Relaxed surfaces of Ta28O33 (P4/mmm)

Miller indices refer to the conventional cell with roughly a = 8.3 Å, c = 12.3 Å. A slab's termination, or an adsorbate's site, needn't be the most stable one. Unless it was free, the lattice is the bulk crystal's, which may come from another functional.

A (210) slab (99 O and 84 Ta atoms), relaxed in r2SCAN with the first 61 atoms held:
183
Lattice="12.1814 0 0 0 18.547 0 0 0 25.1227" pbc="T T F"
Ta 0 0 11.174
Ta 4.142 0 11.174
Ta 8.039 0 11.174
O 0 4.636 11.173
Ta 2.144 4.644 11.189
O 4.183 4.641 11.183
O 7.999 4.641 11.183
Ta 10.037 4.644 11.189
Ta 0 9.273 11.174
Ta 4.191 9.273 11.174
Ta 7.99 9.273 11.174
O 0 13.911 11.175
Ta 2.144 13.903 11.159
O 4.183 13.906 11.165
O 7.999 13.906 11.165
Ta 10.037 13.903 11.159
O 2.032 2.781 12.104
O 10.149 2.781 12.104
O 0 7.42 12.101
Ta 2.17 7.423 12.099
O 4.221 7.417 12.102
O 7.961 7.417 12.102
Ta 10.012 7.423 12.099
O 2.032 12.053 12.1
O 10.149 12.053 12.1
O 0 16.691 12.102
Ta 2.144 16.707 12.094
O 4.183 16.701 12.097
O 7.999 16.701 12.097
Ta 10.037 16.707 12.094
O 0 0.928 13.03
Ta 2.17 0.929 13.033
O 4.221 0.926 13.026
O 7.961 0.926 13.026
Ta 10.012 0.929 13.033
Ta 0 5.564 13.029
Ta 4.142 5.564 13.029
Ta 8.039 5.564 13.029
O 0 10.2 13.028
Ta 2.17 10.199 13.024
O 4.221 10.202 13.031
O 7.961 10.202 13.031
Ta 10.012 10.199 13.024
Ta 0 14.838 13.029
Ta 4.212 14.838 13.029
O 6.091 14.838 13.029
Ta 7.97 14.838 13.029
O 0 3.708 13.957
Ta 2.17 3.705 13.958
O 4.221 3.712 13.955
O 7.961 3.712 13.955
Ta 10.012 3.705 13.958
O 2.032 8.347 13.953
O 10.149 8.347 13.953
O 0 12.984 13.956
Ta 2.144 12.968 13.963
O 4.183 12.974 13.961
O 7.999 12.974 13.961
Ta 10.037 12.968 13.963
O 2.032 17.622 13.957
O 10.149 17.622 13.957
O 0 2.689 7.344
O 0 11.966 7.397
O 3.913 2.896 7.488
O 8.268 2.896 7.488
Ta 0 7.17 7.542
O 4.002 12.061 7.499
O 8.179 12.061 7.499
Ta 0 16.419 7.532
Ta 2.022 2.714 7.557
Ta 10.159 2.714 7.557
Ta 2.08 12.025 7.572
Ta 10.101 12.025 7.572
Ta 4.725 7.237 7.949
Ta 7.457 7.237 7.949
Ta 4.745 16.491 7.98
Ta 7.437 16.491 7.98
O 4.217 5.444 8.312
O 7.964 5.444 8.312
O 4.286 14.685 8.332
O 7.895 14.685 8.332
O 2.027 0.87 8.353
O 10.154 0.87 8.353
Ta 2.126 5.622 8.397
Ta 10.056 5.622 8.397
O 2.041 10.152 8.362
O 10.141 10.152 8.362
Ta 2.165 14.842 8.419
Ta 10.017 14.842 8.419
O 0 5.633 8.681
O 0 14.895 8.667
O 0 8.341 9.23
O 0 17.608 9.21
Ta 4.207 3.615 9.309
Ta 7.975 3.615 9.309
Ta 0 3.686 9.26
Ta 2.135 8.407 9.303
O 4.344 8.445 9.342
O 7.838 8.445 9.342
Ta 10.046 8.407 9.303
Ta 0 12.949 9.258
Ta 4.128 12.871 9.292
Ta 8.053 12.871 9.292
Ta 2.122 17.662 9.298
O 4.312 17.725 9.348
O 7.869 17.725 9.348
Ta 10.06 17.662 9.298
O 6.091 3.609 9.35
Ta 2.124 1.844 10.203
Ta 10.058 1.844 10.203
O 2.077 6.505 10.245
O 10.104 6.505 10.245
Ta 2.138 11.123 10.207
Ta 10.043 11.123 10.207
O 2.065 15.775 10.245
O 10.117 15.775 10.245
O 4.19 1.831 10.268
O 7.991 1.831 10.268
O 0 1.88 10.293
O 0 11.143 10.284
O 4.226 11.111 10.27
O 7.956 11.111 10.27
O 0 6.541 14.821
O 0 15.803 14.838
Ta 0 1.893 14.925
Ta 4.211 1.89 14.88
Ta 7.97 1.89 14.88
Ta 2.144 6.513 14.918
O 4.244 6.503 14.874
O 7.937 6.503 14.874
Ta 10.037 6.513 14.918
Ta 0 11.173 14.912
Ta 4.166 11.165 14.896
Ta 8.016 11.165 14.896
Ta 2.141 15.79 14.928
O 4.244 15.782 14.856
O 7.938 15.782 14.856
Ta 10.041 15.79 14.928
O 2.001 4.655 15.834
O 10.181 4.655 15.834
O 0 0.025 15.902
Ta 2.147 0.041 15.917
Ta 10.034 0.041 15.917
O 4.283 0.052 15.87
O 7.898 0.052 15.87
O 0 9.295 15.875
O 4.215 9.3 15.897
O 7.967 9.3 15.897
Ta 2.116 9.352 15.888
Ta 10.066 9.352 15.888
O 2.01 13.944 15.851
O 10.172 13.944 15.851
Ta 4.267 16.754 16.511
Ta 7.914 16.754 16.511
O 4.001 2.794 16.578
O 8.18 2.794 16.578
Ta 0 7.385 16.596
Ta 4.213 7.454 16.565
Ta 7.968 7.454 16.565
O 4.009 12.07 16.6
O 8.173 12.07 16.6
Ta 0 16.657 16.611
O 0 12.132 16.742
O 0 2.853 16.752
Ta 2.091 12.036 16.849
Ta 10.09 12.036 16.849
Ta 2.09 2.755 16.851
Ta 10.091 2.755 16.851
O 6.091 7.309 16.914
O 2.038 0.996 17.601
O 10.143 0.996 17.601
Ta 1.972 5.711 17.564
Ta 10.209 5.711 17.564
O 2.015 10.273 17.593
O 10.167 10.273 17.593
Ta 2.008 15.016 17.568
Ta 10.173 15.016 17.568
O 0 15.11 18.008
O 0 5.886 18.054
O 3.683 15.8 18.095
O 8.498 15.8 18.095
O 3.54 6.584 18.185
O 8.641 6.584 18.185
